Relaxed crystal structures

La3Zr5Ta2 (P4/mmm), relaxed in r2SCAN:
{"group": "P4/mmm", "cell": {"a": 3.524, "c": 20.717}, "sites": [["La", "1a", 0, 0, 0], ["La", "2h", 0.5, 0.5, 0.1331], ["Zr", "1d", 0.5, 0.5, 0.5], ["Zr", "2g", 0, 0, 0.2528], ["Zr", "2g", 0, 0, 0.4064], ["Ta", "2h", 0.5, 0.5, 0.3313]]}

La3Zr5Ta2 (P21/m), relaxed in r2SCAN:
{"group": "P2_1/m", "cell": {"a": 5.57, "b": 5.054, "c": 75.736, "beta": 91.93}, "sites": [["Ta", "2e", 0.1035, 0.25, 0.013], ["Ta", "2e", 0.5706, 0.25, 0.0305], ["Ta", "2e", 0.0293, 0.25, 0.0479], ["Ta", "2e", 0.481, 0.25, 0.0646], ["Zr", "2e", 0.9269, 0.25, 0.0835], ["Zr", "2e", 0.4238, 0.25, 0.1045], ["Zr", "2e", 0.9257, 0.25, 0.1256], ["Zr", "2e", 0.4285, 0.25, 0.1471], ["Zr", "2e", 0.934, 0.25, 0.1686], ["Zr", "2e", 0.4419, 0.25, 0.1902], ["Zr", "2e", 0.9504, 0.25, 0.2117], ["Zr", "2e", 0.4577, 0.25, 0.2333], ["Zr", "2e", 0.9711, 0.25, 0.255], ["Zr", "2e", 0.4727, 0.25, 0.2753], ["La", "2e", 0.92, 0.25, 0.3048], ["La", "2e", 0.4277, 0.25, 0.3404], ["La", "2e", 0.9419, 0.25, 0.3756], ["La", "2e", 0.459, 0.25, 0.411], ["La", "2e", 0.9753, 0.25, 0.4466], ["La", "2e", 0.4916, 0.25, 0.4822], ["La", "2e", 0.008, 0.25, 0.5178], ["La", "2e", 0.5243, 0.25, 0.5534], ["La", "2e", 0.0407, 0.25, 0.589], ["La", "2e", 0.5562, 0.25, 0.6244], ["La", "2e", 0.0742, 0.25, 0.6596], ["La", "2e", 0.5994, 0.25, 0.6953], ["Zr", "2e", 0.1787, 0.25, 0.7249], ["Zr", "2e", 0.6949, 0.25, 0.7452], ["Zr", "2e", 0.1993, 0.25, 0.767], ["Zr", "2e", 0.7095, 0.25, 0.7886], ["Zr", "2e", 0.2178, 0.25, 0.8104], ["Zr", "2e", 0.7257, 0.25, 0.8322], ["Zr", "2e", 0.2328, 0.25, 0.8542], ["Zr", "2e", 0.7398, 0.25, 0.8762], ["Zr", "2e", 0.2442, 0.25, 0.8985], ["Zr", "2e", 0.7419, 0.25, 0.9213], ["Ta", "2e", 0.2358, 0.25, 0.9417], ["Ta", "2e", 0.6999, 0.25, 0.9599], ["Ta", "2e", 0.1631, 0.25, 0.9778], ["Ta", "2e", 0.6305, 0.25, 0.9955]]}

La3Zr5Ta2 (Pmmn), relaxed in r2SCAN:
{"group": "Pmmn", "origin": 2, "cell": {"a": 3.393, "b": 5.033, "c": 119.928}, "sites": [["Ta", "2a", 0.25, 0.25, 0], ["Ta", "2b", 0.75, 0.25, 0.0183], ["Ta", "2a", 0.25, 0.25, 0.0367], ["Ta", "2b", 0.75, 0.25, 0.0549], ["Ta", "2a", 0.25, 0.25, 0.0725], ["Zr", "2b", 0.75, 0.25, 0.0931], ["Zr", "2a", 0.25, 0.25, 0.1161], ["Zr", "2b", 0.75, 0.25, 0.139], ["Zr", "2a", 0.25, 0.25, 0.1621], ["Zr", "2b", 0.75, 0.25, 0.1852], ["Zr", "2a", 0.25, 0.25, 0.2083], ["Zr", "2b", 0.75, 0.25, 0.2315], ["Zr", "2a", 0.25, 0.25, 0.2546], ["Zr", "2b", 0.75, 0.25, 0.2777], ["Zr", "2a", 0.25, 0.25, 0.3], ["La", "2a", 0.25, 0.25, 0.3297], ["La", "2a", 0.25, 0.25, 0.3614], ["La", "2a", 0.25, 0.25, 0.394], ["La", "2a", 0.25, 0.25, 0.4266], ["La", "2a", 0.25, 0.25, 0.459], ["La", "2a", 0.25, 0.25, 0.4914], ["La", "2a", 0.25, 0.25, 0.5239], ["La", "2a", 0.25, 0.25, 0.5563], ["La", "2a", 0.25, 0.25, 0.589], ["La", "2a", 0.25, 0.25, 0.6214], ["La", "2a", 0.25, 0.25, 0.653], ["La", "2a", 0.25, 0.25, 0.6886], ["Zr", "2b", 0.75, 0.25, 0.7152], ["Zr", "2a", 0.25, 0.25, 0.7382], ["Zr", "2b", 0.75, 0.25, 0.7615], ["Zr", "2a", 0.25, 0.25, 0.7847], ["Zr", "2b", 0.75, 0.25, 0.8079], ["Zr", "2a", 0.25, 0.25, 0.831], ["Zr", "2b", 0.75, 0.25, 0.8542], ["Zr", "2a", 0.25, 0.25, 0.8774], ["Zr", "2b", 0.75, 0.25, 0.9007], ["Zr", "2a", 0.25, 0.25, 0.9244], ["Ta", "2b", 0.75, 0.25, 0.9448], ["Ta", "2a", 0.25, 0.25, 0.9633], ["Ta", "2b", 0.75, 0.25, 0.9816]]}

La3Zr5Ta2 (Pm), relaxed in r2SCAN:
{"group": "Pm", "cell": {"a": 5.504, "b": 5.2, "c": 75.123, "beta": 91.81}, "sites": [["Ta", "1a", 0, 0, 0], ["Ta", "1b", 0.2586, 0.5, 0.0048], ["Ta", "1b", 0.7548, 0.5, 0.0074], ["Ta", "1a", 0.5037, 0, 0.0196], ["Ta", "1b", 0.5262, 0.5, 0.0395], ["Ta", "2c", 0.031, 0.2517, 0.0369], ["Ta", "1a", 0.5014, 0, 0.0561], ["Ta", "1a", 0.0062, 0, 0.0705], ["Ta", "1b", 0.2707, 0.5, 0.0738], ["Ta", "1b", 0.76, 0.5, 0.0743], ["Ta", "1a", 0.5064, 0, 0.0927], ["Ta", "1b", 0.5261, 0.5, 0.1136], ["Ta", "2c", 0.0215, 0.2532, 0.1034], ["Ta", "1a", 0.312, 0, 0.1288], ["Zr", "1a", 0.7801, 0, 0.136], ["Zr", "1b", 0.064, 0.5, 0.1395], ["Zr", "1a", 0.2078, 0, 0.165], ["Zr", "1b", 0.5518, 0.5, 0.1577], ["Zr", "1a", 0.7206, 0, 0.1829], ["Zr", "1b", 0.0543, 0.5, 0.1834], ["Zr", "1a", 0.2252, 0, 0.2059], ["Zr", "1b", 0.5619, 0.5, 0.2032], ["Zr", "1a", 0.7316, 0, 0.2264], ["Zr", "1b", 0.0728, 0.5, 0.2265], ["Zr", "1a", 0.2385, 0, 0.2486], ["Zr", "1b", 0.5797, 0.5, 0.2477], ["Zr", "1a", 0.7474, 0, 0.2699], ["Zr", "1b", 0.0889, 0.5, 0.2698], ["Zr", "1a", 0.2548, 0, 0.2917], ["Zr", "1b", 0.5984, 0.5, 0.2913], ["Zr", "1a", 0.7673, 0, 0.3132], ["Zr", "1b", 0.1028, 0.5, 0.3131], ["Zr", "1a", 0.2691, 0, 0.3334], ["Zr", "1b", 0.618, 0.5, 0.3333], ["La", "1a", 0.7187, 0, 0.3626], ["La", "1b", 0.1944, 0.5, 0.3626], ["La", "1a", 0.2232, 0, 0.3983], ["La", "1b", 0.721, 0.5, 0.3983], ["La", "1a", 0.7363, 0, 0.4336], ["La", "1b", 0.2384, 0.5, 0.4336], ["La", "1a", 0.2526, 0, 0.4692], ["La", "1b", 0.7529, 0.5, 0.4692], ["La", "1a", 0.768, 0, 0.5049], ["La", "1b", 0.2682, 0.5, 0.5049], ["La", "1a", 0.2835, 0, 0.5407], ["La", "1b", 0.7836, 0.5, 0.5407], ["La", "1a", 0.7989, 0, 0.5764], ["La", "1b", 0.299, 0.5, 0.5764], ["La", "1a", 0.3142, 0, 0.6122], ["La", "1b", 0.8145, 0.5, 0.6122], ["La", "1a", 0.8296, 0, 0.6479], ["La", "1b", 0.3299, 0.5, 0.6479], ["La", "1a", 0.3441, 0, 0.6835], ["La", "1b", 0.8462, 0.5, 0.6835], ["La", "1a", 0.8615, 0, 0.7188], ["La", "1b", 0.3593, 0.5, 0.7188], ["La", "1a", 0.388, 0, 0.7545], ["La", "1b", 0.8637, 0.5, 0.7545], ["Zr", "1a", 0.9636, 0, 0.7838], ["Zr", "1b", 0.3127, 0.5, 0.7837], ["Zr", "1a", 0.4787, 0, 0.8041], ["Zr", "1b", 0.8147, 0.5, 0.8039], ["Zr", "1a", -0.0167, 0, 0.8257], ["Zr", "1b", 0.3274, 0.5, 0.8256], ["Zr", "1a", 0.4928, 0, 0.8475], ["Zr", "1b", 0.835, 0.5, 0.847], ["Zr", "1a", 0.0004, 0, 0.869], ["Zr", "1b", 0.3439, 0.5, 0.8688], ["Zr", "1a", 0.5091, 0, 0.8913], ["Zr", "1b", 0.8528, 0.5, 0.8902], ["Zr", "1a", 0.0142, 0, 0.9124], ["Zr", "1b", 0.3596, 0.5, 0.9125], ["Zr", "1a", 0.5229, 0, 0.9358], ["Zr", "1b", 0.8649, 0.5, 0.9328], ["Zr", "1a", 0.0283, 0, 0.9554], ["Zr", "1b", 0.3767, 0.5, 0.9557], ["Zr", "1a", 0.4959, 0, 0.9813], ["Zr", "1b", 0.8935, 0.5, 0.9737]]}

La3Zr5Ta2 (P2/m), relaxed in r2SCAN:
{"group": "P2/m", "cell": {"a": 8.428, "b": 3.62, "c": 8.451, "beta": 89.18}, "sites": [["La", "1a", 0, 0, 0], ["La", "2m", 0.3889, 0, 0.1891], ["Ta", "2m", 0.2063, 0, 0.5586], ["Zr", "1h", 0.5, 0.5, 0.5], ["Zr", "2n", 0.9346, 0.5, 0.6662], ["Zr", "2n", 0.718, 0.5, 0.1833]]}

La3Zr5Ta2 (Pmc21), relaxed in r2SCAN:
{"group": "Pmc2_1", "cell": {"a": 5.342, "b": 36.495, "c": 5.553}, "sites": [["La", "2a", 0, 0.0359, -0.0012], ["La", "2a", 0, 0.1073, 0.497], ["La", "2a", 0, 0.1801, 0.9841], ["La", "2b", 0.5, 0.0359, 0.4976], ["La", "2b", 0.5, 0.1079, 1], ["La", "2b", 0.5, 0.18, 0.5132], ["Zr", "2a", 0, 0.2415, 0.4138], ["Zr", "2a", 0, 0.2792, 0.9082], ["Zr", "2a", 0, 0.3284, 0.4148], ["Zr", "2a", 0, 0.3682, 0.9221], ["Zr", "2a", 0, 0.4204, 0.384], ["Zr", "2b", 0.5, 0.2367, 0.0757], ["Zr", "2b", 0.5, 0.2798, 0.5868], ["Zr", "2b", 0.5, 0.3176, 0.0815], ["Zr", "2b", 0.5, 0.3722, 0.6345], ["Zr", "2b", 0.5, 0.4738, 0.3675], ["Ta", "2a", 0, 0.4999, 0.6176], ["Ta", "2b", 0.5, 0.3933, 0.1559], ["Ta", "4c", 0.2513, 0.4434, 0.872]]}
